Relaxed structures from a DFT study of interstitial H near the interface of Si3N4 on the polar faces of Al0.25Ga0.75N

They can include metastable forms and reference structures, such as a clean host or a free molecule. Learned potentials proposed many of the starting structures, and made any amorphous part.

A periodic cell (Al20Ga55H22N146Si50, charge -1), relaxed in r2SCAN:
293
Lattice="11.4786 0 0 -0.4415 11.4701 0 -0.3003 -0.2072 23.7841" pbc="T T T"
H 7.209 10.344 0.014
N 10.198 1.191 0.474
N 0.042 6.617 0.543
N 9.178 4.396 0.679
N 6.989 1.98 0.773
N 3.832 2.712 0.835
N 0.75 3.51 0.837
N 6.093 5.025 0.759
N 2.123 8.897 0.822
N 10.558 9.675 0.8
N 4.313 11.078 0.791
N 1.635 0.413 0.941
N 3.101 5.805 0.927
N 8.298 7.366 0.903
N 5.238 8.039 0.889
N 7.459 10.423 0.991
Ga 8.742 2.493 1.227
Al 0.4 1.672 1.347
Ga 10.134 7.851 1.311
Al 9.241 10.963 1.288
Ga 6.536 0.285 1.426
Ga 3.359 0.892 1.426
Ga 5.688 3.191 1.385
Ga 2.577 4.098 1.438
Ga 10.951 4.864 1.389
Ga 7.836 5.568 1.43
Al 4.763 6.268 1.431
Ga 1.791 7.048 1.357
Al 0.834 10.184 1.392
Ga 6.981 8.632 1.519
Ga 3.898 9.326 1.481
N 8.774 2.528 3.236
N 9.211 10.942 3.207
N 0.345 1.765 3.257
N 5.654 3.334 3.343
N 10.952 4.854 3.297
N 10.088 7.848 3.271
N 0.848 10.079 3.303
N 6.518 0.22 3.365
N 3.482 0.965 3.37
N 2.566 4.07 3.385
N 7.813 5.555 3.353
N 4.815 6.338 3.353
N 1.727 7.12 3.351
N 6.932 8.62 3.428
N 3.886 9.325 3.404
Ga 1.672 0.453 3.891
Ga 10.077 1.252 3.91
Ga 6.985 2.028 3.922
Ga 0.795 3.534 3.943
Ga 9.189 4.297 3.937
Al 3.034 5.841 3.909
Ga 10.53 9.655 3.902
Ga 7.438 10.439 3.949
Ga 3.893 2.77 3.966
Al 6.075 5.069 3.963
Ga -0.043 6.619 3.967
Ga 8.315 7.351 3.958
Al 5.204 8.085 4
Al 2.126 8.863 3.975
Ga 4.334 11.151 4.013
N 6.084 5.067 5.849
N 2.985 5.869 5.832
N 10.506 9.667 5.85
N 1.673 0.485 5.858
N 10.063 1.252 5.853
N 6.964 1.98 5.89
N 3.88 2.782 5.902
N 0.757 3.581 5.89
N 9.23 4.324 5.885
N -0.048 6.581 5.912
N 8.306 7.376 5.892
N 5.172 8.145 5.878
N 2.148 8.869 5.872
N 7.39 10.469 5.897
N 4.353 11.145 5.956
Al 6.524 0.234 6.517
Ga 3.445 0.991 6.515
Ga 0.351 1.774 6.496
Ga 8.737 2.525 6.498
Ga 5.649 3.285 6.527
Ga 2.554 4.08 6.504
Al 10.959 4.833 6.503
Ga 7.849 5.578 6.494
Ga 4.753 6.344 6.524
Al 1.701 7.114 6.474
Ga 10.085 7.882 6.5
Ga 6.951 8.66 6.501
Al 3.877 9.386 6.505
Ga 0.808 10.163 6.502
Ga 9.177 10.942 6.498
N 6.505 0.246 8.419
N 0.365 1.766 8.441
N 8.726 2.539 8.437
N 10.958 4.84 8.395
N 7.794 5.578 8.428
N 1.698 7.122 8.36
N 10.063 7.913 8.43
N 6.91 8.649 8.447
N 3.901 9.362 8.39
N 9.158 10.957 8.434
N 3.418 1.046 8.457
N 5.609 3.32 8.481
N 2.594 4.051 8.46
N 4.799 6.352 8.487
N 0.808 10.223 8.46
Al 1.687 0.53 9.022
Ga 9.176 4.344 9.027
Ga -0.062 6.643 9.03
Ga 8.278 7.38 9.021
Ga 10.059 1.266 9.065
Ga 6.953 2.027 9.086
Al 3.874 2.794 9.085
Ga 0.816 3.571 9.086
Al 6.077 5.064 9.064
Ga 2.988 5.855 9.11
Al 5.184 8.13 9.054
Ga 2.131 8.889 9.07
Ga 10.489 9.708 9.081
Ga 7.39 10.437 9.074
Ga 4.274 11.169 9.055
N 1.646 0.599 10.863
N 8.295 7.396 10.93
N 10.047 1.325 11.012
N 3.878 2.814 10.978
N 9.178 4.345 10.952
N 6.095 5.036 10.961
N -0.035 6.701 10.958
N 5.152 8.144 10.952
N 2.134 8.869 11.025
N 10.44 9.755 11.032
N 7.386 10.439 11.033
N 4.221 11.093 10.995
N 7.018 2.011 11.057
N 0.8 3.583 11.066
N 2.925 5.906 11.064
Al 0.343 1.795 11.527
Ga 10.954 4.922 11.528
Ga 0.806 10.229 11.516
Ga 6.425 0.198 11.591
Al 8.773 2.602 11.571
Ga 5.638 3.249 11.636
Ga 7.835 5.635 11.607
Ga 4.75 6.316 11.586
Ga 10.057 7.939 11.59
Ga 6.943 8.625 11.584
Ga 3.392 1 11.664
Al 1.644 7.173 11.724
Al 3.852 9.332 11.657
Ga 9.109 11.043 11.704
Ga 2.585 4.101 11.781
H 0.324 1.722 13.116
H 1.175 0.266 13.219
H 3.638 1.161 13.225
N 0.94 10.742 13.247
N 6.107 0.015 13.431
N 8.978 2.927 13.378
N 10.821 5.227 13.468
N 8.081 5.747 13.526
N 4.972 6.149 13.482
N 9.954 7.83 13.486
N 6.945 8.28 13.471
N 1.358 7.341 13.603
N 5.591 3.148 13.733
N 2.96 4.274 13.666
N 3.964 8.782 13.664
N 9.053 -0.045 13.78
H 6.566 3.405 13.931
H 0.019 4.564 13.885
Si 9.178 4.547 13.95
Si 8.371 7.406 14.024
H 4.233 9.707 14.037
Si -0.232 6.894 14.137
Si 5.431 7.662 14.088
Si 4.559 4.668 14.223
H 0.493 2.636 14.273
H 9.352 10.902 14.3
Si 5.652 1.34 14.49
Si 6.984 11.159 14.483
Si 8.901 1.686 14.555
Si 2.305 8.422 14.634
Si 0.997 10.403 14.901
N 0.594 3.356 15.002
N 7.317 1.364 15.146
Si 2.209 3.854 15.139
N 1.598 0.654 15.402
N 9.255 4.244 15.609
N 10.799 10.454 15.584
N 10.188 1.736 15.72
N 3.395 2.672 15.711
N 8.479 7.831 15.734
N 4.708 0.422 15.797
N 5.699 7.641 15.79
N 6.624 10.157 15.8
N -0.367 6.784 15.889
Si 10.675 3.367 16.031
N 4.714 4.801 15.956
Si -0.021 0.649 16.094
Si 3.04 1.096 16.169
H 9.106 5.023 16.238
N 2.839 7.925 16.225
N 1.976 5.209 16.272
Si 7.059 8.567 16.316
Si 4.545 3.299 16.847
Si 9.832 7.587 16.776
Si 5.308 10.825 16.808
Si 4.431 7.877 16.859
H 6.46 2.049 16.955
Si 0.524 5.72 17.017
Si 3.472 5.372 17.085
N 1.446 10.119 17.089
Si -0.201 10.134 17.218
N -0.381 4.162 17.471
N 4.335 9.526 17.472
N 5.723 2.34 17.602
Si 2.59 9.13 17.625
H 6.846 6.012 17.701
N 2.635 1.327 17.817
N 10.371 8.875 17.836
N -0.148 0.273 17.85
N 9.431 6.407 17.953
N 4.162 6.617 18.031
N 7.122 8.733 18.032
N 6.898 0.093 18.059
N 3.515 3.966 18.069
H 2.134 0.542 18.209
H 8.755 2.103 18.528
N 0.655 6.694 18.479
Si 7.963 5.959 18.655
Si 2.689 2.699 18.806
Si 7.411 10.325 18.762
Si 10.088 3.844 18.908
Si 5.95 1.238 19.026
N 9.658 2.168 18.991
Si 10.391 0.642 19.248
N 8.377 4.391 19.203
Si 10.601 6.479 19.237
N 2.219 8.744 19.342
N 9.009 10.627 19.395
Si 10.152 9.257 19.516
Si 6.53 8.09 19.596
Si 4.317 6.225 19.735
N 5.006 -0.094 19.841
N 1.308 2.981 19.834
N 10.947 4.936 19.943
Si 1.647 7.195 19.859
N 3.816 2.279 20.015
N 5.464 4.857 20.059
N 7.53 6.824 20.113
N 2.601 5.786 20.181
N 9.936 7.731 20.197
N 4.937 7.88 20.192
N 6.664 9.72 20.196
N 6.424 2.436 20.251
Si 7.131 4.011 20.3
N 2.171 0.267 20.403
Si 1.142 4.602 20.482
N 0.008 9.842 20.492
Si 1.755 10.008 20.493
Si 4.92 3.326 20.634
Si 3.797 0.715 20.67
Si 4.812 9.699 20.696
Si 1.146 1.55 20.915
N 11.007 0.899 21.004
H -0.351 10.675 20.976
Si 8.722 7.338 21.331
H 0.203 8.194 21.402
N 0.732 7.322 21.459
N 3.178 9.851 21.596
Si 7.296 10.061 21.786
N 8.391 0.252 22.02
N 7.363 4.292 22.042
N 0.783 4.793 22.196
N 9.561 5.993 22.227
N 8.232 8.708 22.192
N 4.101 0.93 22.349
N 4.524 3.628 22.283
N 5.571 10.133 22.294
H 7.585 0.793 22.355
Si 9.826 1.23 22.358
N 1.678 2.265 22.405
N 10.115 3.008 22.379
H 5.494 6.131 22.389
Si -0.153 6.205 22.511
Si 8.969 4.377 22.688
Si 5.779 4.738 22.787
Si 4.083 10.819 22.829
Si 3.432 2.397 22.898
Si 0.376 3.316 22.897
H 1.905 8.67 23.585
H 10.201 9.44 23.56
H 7.943 7.33 23.676
H 4.964 7.895 23.652

A periodic cell (Al20Ga55H22N146Si50, charge +1), relaxed in HSE06:
293
Lattice="11.4786 0 0 -0.4415 11.4701 0 -0.3003 -0.2072 23.7841" pbc="T T T"
H 7.27 10.337 0.033
N 10.192 1.186 0.483
N 0.037 6.616 0.532
N 9.167 4.391 0.679
N 6.984 1.972 0.815
N 3.825 2.703 0.831
N 0.745 3.508 0.838
N 6.083 5.015 0.758
N 10.559 9.674 0.833
N 4.299 11.067 0.784
N 8.301 7.364 0.922
N 5.239 8.035 0.918
N 2.118 8.894 0.852
N 1.631 0.41 0.974
N 3.094 5.798 0.973
N 7.463 10.417 1.019
Ga 8.738 2.488 1.243
Ga 10.137 7.848 1.327
Al 9.246 10.962 1.322
Ga 6.528 0.269 1.433
Ga 3.359 0.887 1.441
Al 0.398 1.67 1.362
Ga 5.678 3.186 1.395
Ga 10.946 4.862 1.389
Ga 7.828 5.564 1.434
Al 4.762 6.261 1.448
Ga 1.781 7.044 1.37
Al 0.834 10.183 1.429
Ga 2.573 4.084 1.452
Ga 6.983 8.624 1.542
Ga 3.896 9.321 1.503
N 9.223 10.939 3.241
N 0.353 1.759 3.282
N 8.788 2.519 3.256
N 10.96 4.849 3.306
N 10.1 7.843 3.292
N 0.858 10.079 3.34
N 6.521 0.209 3.385
N 3.49 0.96 3.394
N 5.655 3.328 3.361
N 2.571 4.056 3.407
N 7.823 5.549 3.364
N 4.825 6.334 3.375
N 1.728 7.117 3.372
N 3.894 9.326 3.43
N 6.946 8.617 3.454
Ga 1.683 0.452 3.914
Ga 10.091 1.247 3.938
Ga 6.995 2.021 3.919
Ga 9.2 4.291 3.945
Al 3.038 5.835 3.906
Ga 10.542 9.648 3.925
Ga 3.9 2.761 3.989
Ga 0.798 3.527 3.959
Al 6.086 5.063 3.971
Ga -0.037 6.611 3.987
Ga 8.329 7.345 3.968
Al 5.214 8.084 4.01
Al 2.135 8.856 3.996
Ga 7.45 10.438 3.966
Ga 4.339 11.149 4.037
N 2.996 5.859 5.845
N 1.694 0.476 5.904
N 10.092 1.243 5.895
N 6.986 1.977 5.9
N 3.894 2.767 5.943
N 0.772 3.56 5.92
N 9.251 4.313 5.902
N 6.107 5.062 5.864
N -0.034 6.571 5.944
N 8.336 7.377 5.911
N 5.191 8.148 5.894
N 2.163 8.865 5.901
N 10.534 9.662 5.881
N 7.422 10.469 5.924
N 4.363 11.148 6.001
Al 6.551 0.234 6.516
Ga 0.377 1.757 6.543
Ga 8.758 2.514 6.508
Ga 5.674 3.278 6.523
Ga 2.563 4.073 6.508
Al 10.98 4.817 6.519
Ga 7.879 5.576 6.486
Ga 4.768 6.342 6.501
Al 1.718 7.109 6.485
Ga 10.113 7.886 6.526
Ga 6.976 8.658 6.494
Al 3.891 9.379 6.514
Ga 0.828 10.155 6.534
Ga 9.214 10.931 6.53
Ga 3.45 0.985 6.56
N 6.544 0.247 8.428
N 10.991 4.81 8.422
N 7.84 5.586 8.428
N 1.722 7.123 8.383
N 6.947 8.651 8.449
N 3.919 9.356 8.415
N 0.406 1.729 8.522
N 8.748 2.523 8.46
N 5.641 3.323 8.493
N 2.607 4.041 8.48
N 4.818 6.358 8.467
N 10.107 7.931 8.476
N 0.844 10.205 8.514
N 9.223 10.936 8.485
N 3.424 1.035 8.569
Ga 9.199 4.329 9.022
Al 6.111 5.088 9.02
Ga -0.04 6.622 9.024
Ga 8.32 7.389 9.005
Al 5.223 8.126 9.019
Ga 4.338 11.147 9.02
Al 1.682 0.469 9.119
Ga 10.079 1.257 9.102
Ga 6.976 2.025 9.1
Al 3.909 2.824 9.072
Ga 0.841 3.54 9.126
Ga 3.017 5.847 9.08
Ga 2.152 8.88 9.112
Ga 7.44 10.439 9.053
Ga 10.559 9.71 9.184
N 6.131 5.102 10.897
N 8.35 7.43 10.937
N 5.218 8.163 10.927
N 10.064 1.315 11.047
N 3.923 2.827 11.018
N 9.189 4.334 10.953
N 2.966 5.875 11.03
N -0.019 6.662 10.954
N 7.449 10.45 11.008
N 4.281 11.096 11.004
N 1.679 0.472 11.074
N 7.016 2.006 11.091
N 0.824 3.518 11.131
N 2.189 8.839 11.087
N 10.57 9.776 11.212
Ga 3.474 1.013 11.318
Ga 10.965 4.883 11.53
Ga 7.876 5.661 11.538
Ga 4.776 6.349 11.529
Ga 6.996 8.653 11.498
Ga 6.493 0.188 11.621
Al 0.339 1.736 11.646
Al 8.782 2.595 11.591
Ga 5.71 3.345 11.621
Ga 10.116 7.926 11.616
Al 3.924 9.321 11.635
Al 1.668 7.098 11.679
Ga 2.59 4.11 11.802
Ga 9.147 11.046 11.758
Ga 0.94 10.125 11.889
H 0.252 1.456 13.207
N 8.921 2.912 13.389
N 4.928 6.323 13.434
N 5.739 11.058 13.4
N 5.827 3.844 13.539
N 10.764 5.191 13.452
N 8.044 5.816 13.483
N 1.379 7.152 13.55
N 10.002 7.819 13.513
N 7.034 8.532 13.534
H 4.661 1.56 13.575
H 6.593 4.537 13.568
N 4.008 8.795 13.595
N 2.95 4.326 13.671
N 1.54 9.83 13.822
N 8.492 11.306 13.789
H -0.069 4.506 13.884
Si 9.111 4.545 13.921
H 4.131 9.737 13.984
H 6.184 3.068 14.128
Si -0.217 6.813 14.132
Si 8.436 7.422 14.052
Si 5.413 7.765 14.092
Si 4.509 4.856 14.204
Si 7.027 10.31 14.172
H 0.42 2.598 14.286
Si 2.348 8.344 14.338
H 9.296 10.946 14.348
Si 5.621 0.822 14.483
Si 8.607 1.639 14.549
N 6.999 1.626 15.019
N 0.524 3.337 14.989
Si 2.167 3.839 15.124
Si 0.86 10.581 15.131
N 1.476 0.778 15.39
N 10.64 10.595 15.547
N 9.171 4.321 15.582
N 9.983 1.772 15.712
N 3.377 2.651 15.655
N 8.46 7.813 15.748
N 4.595 0.209 15.801
N 5.676 7.619 15.776
N 6.617 10.083 15.813
N 4.645 4.826 15.933
N -0.396 6.748 15.875
Si 10.547 3.39 15.986
N 2.795 8.018 16.012
Si -0.189 0.769 16.121
Si 3.004 1.102 16.15
H 9.056 5.106 16.205
N 1.913 5.18 16.264
Si 7.032 8.504 16.391
H 6.334 1.951 16.831
Si 4.525 3.284 16.782
Si 9.82 7.546 16.781
Si 4.345 7.855 16.783
N 1.276 9.992 16.76
Si 5.271 10.742 16.82
Si 0.455 5.671 17.012
Si 3.4 5.327 17.078
Si -0.377 10.174 17.171
N 11.013 4.141 17.441
N 5.641 2.255 17.529
Si 2.498 9.123 17.469
N 4.254 9.464 17.459
H 6.796 6.031 17.716
N 2.579 1.292 17.791
N 10.303 8.879 17.811
N -0.187 0.289 17.856
N 6.834 0.042 18.036
N 3.495 3.923 18.029
N 9.389 6.393 17.956
N 4.02 6.635 17.969
N 7.089 8.698 18.072
H 1.976 0.579 18.171
N 0.585 6.683 18.439
H 8.71 2.09 18.528
Si 7.919 5.958 18.668
Si 2.667 2.669 18.791
Si 7.362 10.308 18.77
Si 10.033 3.836 18.897
Si 5.883 1.231 18.985
N 9.61 2.16 18.994
N 8.336 4.389 19.192
Si 10.556 6.46 19.243
N 2.08 8.798 19.196
Si 10.339 0.647 19.291
N 8.967 10.624 19.379
Si 10.102 9.254 19.513
Si 6.486 8.068 19.629
Si 4.255 6.228 19.691
N 4.967 -0.109 19.814
N 1.291 2.981 19.816
Si 1.587 7.212 19.785
N 10.915 4.916 19.924
N 3.798 2.25 19.985
N 5.408 4.862 20.025
N 2.544 5.803 20.122
N 7.49 6.804 20.134
N 4.875 7.871 20.15
N 6.381 2.442 20.195
N 9.886 7.727 20.18
N 6.622 9.707 20.202
Si 7.092 4.007 20.289
N 2.125 0.275 20.367
Si 1.705 10.021 20.44
Si 1.111 4.605 20.463
N -0.04 9.85 20.465
Si 4.883 3.322 20.605
Si 3.759 0.69 20.658
Si 4.768 9.705 20.669
Si 1.118 1.56 20.908
N 10.976 0.9 21.005
H -0.396 10.668 20.973
Si 8.688 7.329 21.338
H 0.149 8.181 21.349
N 0.688 7.317 21.394
N 3.129 9.854 21.532
Si 7.252 10.05 21.794
N 8.366 0.235 22.037
N 7.339 4.275 22.029
N 0.762 4.79 22.178
N 9.541 5.988 22.219
N 8.191 8.698 22.192
H 7.558 0.79 22.336
N 4.055 0.908 22.336
N 4.504 3.606 22.263
N 5.518 10.113 22.276
Si 9.802 1.222 22.384
N 1.655 2.263 22.396
N 10.097 2.999 22.389
H 5.46 6.106 22.379
Si -0.172 6.202 22.493
Si 8.948 4.368 22.686
Si 5.756 4.718 22.783
Si 4.041 10.802 22.817
Si 3.411 2.384 22.892
Si 0.357 3.315 22.897
H 1.89 8.681 23.616
H 10.218 9.453 23.595
H 7.946 7.333 23.697
H 4.967 7.888 23.683

A periodic cell (Al20Ga55H22N146Si50, net moment 1 μB), relaxed in HSE06:
293
Lattice="11.4786 0 0 -0.4415 11.4701 0 -0.3003 -0.2072 23.7841" pbc="T T T"
H 7.282 10.333 0.024
N 10.193 1.189 0.479
N 0.036 6.62 0.532
N 9.168 4.395 0.677
N 6.986 1.974 0.8
N 3.827 2.706 0.829
N 0.745 3.511 0.837
N 6.085 5.018 0.756
N 2.119 8.895 0.844
N 10.559 9.676 0.827
N 4.301 11.069 0.775
N 8.302 7.366 0.917
N 5.24 8.036 0.91
N 1.632 0.411 0.959
N 3.096 5.801 0.958
N 7.466 10.418 1.01
Ga 8.738 2.49 1.246
Ga 10.137 7.852 1.33
Al 9.248 10.963 1.322
Ga 6.531 0.271 1.427
Ga 3.358 0.888 1.437
Al 0.4 1.671 1.361
Ga 5.682 3.186 1.394
Ga 10.947 4.864 1.391
Ga 7.829 5.567 1.435
Al 4.761 6.263 1.447
Ga 1.783 7.046 1.37
Al 0.835 10.185 1.423
Ga 2.574 4.089 1.452
Ga 6.984 8.627 1.539
Ga 3.896 9.322 1.496
N 9.225 10.939 3.237
N 0.354 1.758 3.274
N 8.788 2.517 3.252
N 10.96 4.848 3.304
N 10.1 7.843 3.289
N 0.858 10.078 3.33
N 6.523 0.209 3.373
N 3.49 0.959 3.382
N 5.658 3.326 3.353
N 2.571 4.057 3.4
N 7.823 5.549 3.361
N 4.824 6.333 3.369
N 1.729 7.116 3.365
N 6.946 8.617 3.447
N 3.893 9.325 3.419
Ga 1.684 0.45 3.916
Ga 10.094 1.246 3.942
Ga 6.994 2.019 3.926
Ga 9.2 4.289 3.947
Al 3.037 5.833 3.912
Ga 10.544 9.649 3.929
Ga 3.901 2.76 3.985
Ga 0.8 3.524 3.962
Al 6.085 5.061 3.971
Ga -0.036 6.61 3.988
Ga 8.328 7.346 3.97
Al 5.213 8.084 4.008
Al 2.135 8.857 3.994
Ga 7.45 10.439 3.967
Ga 4.341 11.148 4.033
N 2.994 5.855 5.84
N 1.692 0.472 5.889
N 10.093 1.239 5.894
N 6.985 1.972 5.898
N 3.895 2.764 5.927
N 0.773 3.555 5.916
N 9.251 4.309 5.897
N 6.105 5.057 5.858
N -0.034 6.568 5.938
N 8.335 7.374 5.905
N 5.19 8.147 5.885
N 2.162 8.863 5.894
N 10.535 9.662 5.879
N 7.421 10.468 5.917
N 4.366 11.144 5.982
Al 6.546 0.228 6.526
Ga 8.757 2.509 6.513
Ga 5.668 3.273 6.532
Ga 2.567 4.065 6.515
Al 10.981 4.812 6.52
Ga 7.877 5.573 6.487
Ga 4.767 6.34 6.502
Al 1.719 7.107 6.486
Ga 10.112 7.885 6.529
Ga 6.975 8.657 6.497
Al 3.891 9.38 6.517
Ga 0.831 10.157 6.545
Ga 9.21 10.927 6.54
Ga 3.451 0.98 6.56
Ga 0.382 1.749 6.553
N 6.538 0.239 8.429
N 10.99 4.805 8.417
N 7.838 5.579 8.42
N 1.721 7.117 8.376
N 6.947 8.648 8.44
N 3.917 9.358 8.405
N 3.422 1.027 8.521
N 0.414 1.718 8.522
N 8.75 2.516 8.457
N 5.634 3.314 8.494
N 2.61 4.028 8.475
N 4.817 6.354 8.456
N 10.107 7.928 8.47
N 0.846 10.208 8.516
N 9.215 10.93 8.489
Ga 9.197 4.324 9.024
Al 6.106 5.084 9.015
Ga -0.04 6.619 9.024
Ga 8.316 7.386 9.01
Al 5.221 8.128 9.02
Ga 10.086 1.25 9.105
Ga 6.974 2.015 9.102
Al 3.897 2.784 9.1
Ga 0.843 3.531 9.125
Ga 3.017 5.836 9.077
Ga 2.156 8.878 9.11
Ga 7.428 10.431 9.077
Ga 4.312 11.161 9.055
Al 1.716 0.471 9.158
Ga 10.562 9.708 9.188
N 6.129 5.108 10.888
N -0.02 6.656 10.949
N 8.349 7.419 10.922
N 5.212 8.155 10.908
N 10.064 1.31 11.047
N 3.911 2.804 11.005
N 9.19 4.324 10.952
N 2.96 5.866 11.021
N 7.437 10.441 11.031
N 4.267 11.091 10.99
N 1.686 0.471 11.079
N 7.015 2.006 11.089
N 0.82 3.511 11.122
N 2.183 8.831 11.08
N 10.563 9.767 11.208
Ga 10.969 4.876 11.521
Ga 7.872 5.656 11.544
Ga 4.77 6.355 11.525
Ga 6.461 0.172 11.62
Al 0.351 1.721 11.638
Al 8.778 2.586 11.582
Ga 5.682 3.346 11.567
Ga 10.104 7.917 11.611
Ga 6.988 8.635 11.566
Al 3.928 9.323 11.614
Ga 3.476 0.997 11.682
Al 1.669 7.093 11.674
Ga 9.138 11.036 11.747
Ga 2.602 4.086 11.775
Ga 0.942 10.137 11.868
H 0.243 1.493 13.213
H 3.767 1.07 13.277
N 8.938 2.913 13.393
N 4.862 6.323 13.429
N 5.67 11.162 13.428
N 5.778 3.839 13.505
N 10.791 5.183 13.451
N 8.057 5.748 13.482
N 1.382 7.157 13.547
N 9.977 7.788 13.503
N 6.994 8.317 13.465
H 6.613 4.439 13.607
N 4.021 8.8 13.575
N 2.932 4.31 13.661
N 9.049 -0.057 13.789
N 1.532 9.826 13.822
H -0.027 4.511 13.872
Si 9.149 4.54 13.922
H 4.18 9.749 13.939
H 5.941 2.992 14.049
Si 8.381 7.396 14.015
Si 5.453 7.759 14.046
Si -0.219 6.822 14.119
Si 4.478 4.872 14.179
H 0.438 2.608 14.298
Si 2.37 8.354 14.316
H 9.365 10.945 14.335
Si 5.487 0.941 14.492
Si 8.794 1.664 14.549
Si 7.005 11.033 14.48
N 0.547 3.349 15.001
N 7.214 1.247 15.075
Si 2.179 3.852 15.119
Si 0.87 10.577 15.131
N 1.489 0.775 15.407
N 9.198 4.303 15.588
N 10.65 10.609 15.56
N 3.379 2.655 15.665
N 8.454 7.799 15.73
N 10.061 1.801 15.761
N 5.672 7.637 15.756
N 4.578 0.236 15.85
N 4.644 4.829 15.917
N -0.391 6.756 15.872
N 6.615 10.117 15.853
Si 10.599 3.419 16.01
N 2.8 8.028 16.008
Si -0.138 0.773 16.152
Si 2.997 1.113 16.172
H 9.058 5.096 16.198
N 1.925 5.196 16.264
Si 7.034 8.524 16.333
Si 4.529 3.299 16.777
Si 9.806 7.546 16.759
Si 4.356 7.868 16.764
N 1.279 9.993 16.768
H 6.37 1.945 16.867
Si 5.261 10.747 16.852
Si 0.472 5.702 17.009
Si 3.413 5.343 17.069
Si -0.372 10.166 17.175
N 5.665 2.286 17.525
N 11.044 4.168 17.462
Si 2.501 9.117 17.464
N 4.25 9.469 17.472
H 6.801 6.027 17.707
N 2.563 1.317 17.806
N 10.295 8.878 17.806
N -0.165 0.283 17.878
N 3.508 3.939 18.03
N 9.395 6.397 17.951
N 4.031 6.647 17.962
N 7.085 8.71 18.043
N 6.832 0.067 18.056
H 1.961 0.606 18.191
N 0.593 6.701 18.443
H 8.724 2.106 18.539
Si 7.924 5.964 18.658
Si 2.671 2.694 18.795
Si 7.363 10.313 18.753
Si 10.046 3.853 18.903
Si 5.885 1.248 18.997
N 9.63 2.172 18.992
N 8.343 4.396 19.194
Si 10.56 6.475 19.235
N 2.085 8.806 19.199
Si 10.346 0.651 19.294
N 8.966 10.633 19.375
Si 10.1 9.26 19.505
Si 6.488 8.078 19.599
Si 4.259 6.242 19.682
N 4.965 -0.096 19.813
N 1.298 2.999 19.825
Si 1.59 7.225 19.791
N 10.919 4.937 19.933
N 3.807 2.26 19.98
N 5.412 4.874 20.026
N 2.549 5.816 20.126
N 7.49 6.815 20.12
N 4.88 7.88 20.143
N 6.384 2.457 20.201
N 9.888 7.736 20.179
N 6.624 9.712 20.188
Si 7.095 4.024 20.289
N 2.125 0.285 20.371
Si 1.706 10.029 20.436
Si 1.115 4.622 20.469
N -0.039 9.857 20.459
Si 4.886 3.335 20.608
Si 3.758 0.7 20.657
Si 4.771 9.71 20.66
Si 1.119 1.571 20.91
N 10.979 0.907 21.009
H -0.396 10.672 20.97
Si 8.685 7.337 21.33
N 0.689 7.328 21.401
H 0.149 8.19 21.351
N 3.131 9.862 21.528
Si 7.252 10.056 21.781
N 8.367 0.242 22.032
N 7.339 4.288 22.029
N 0.763 4.8 22.183
N 9.539 5.996 22.217
N 8.189 8.705 22.185
H 7.562 0.791 22.347
N 4.058 0.917 22.333
N 4.503 3.616 22.263
N 5.52 10.122 22.265
Si 9.803 1.228 22.386
N 1.658 2.272 22.397
N 10.098 3.006 22.386
H 5.46 6.114 22.379
Si -0.175 6.211 22.495
Si 8.949 4.376 22.687
Si 5.756 4.726 22.784
Si 4.044 10.808 22.81
Si 3.413 2.391 22.893
Si 0.358 3.323 22.898
H 1.889 8.679 23.608
H 10.214 9.453 23.59
H 7.949 7.332 23.693
H 4.969 7.886 23.676
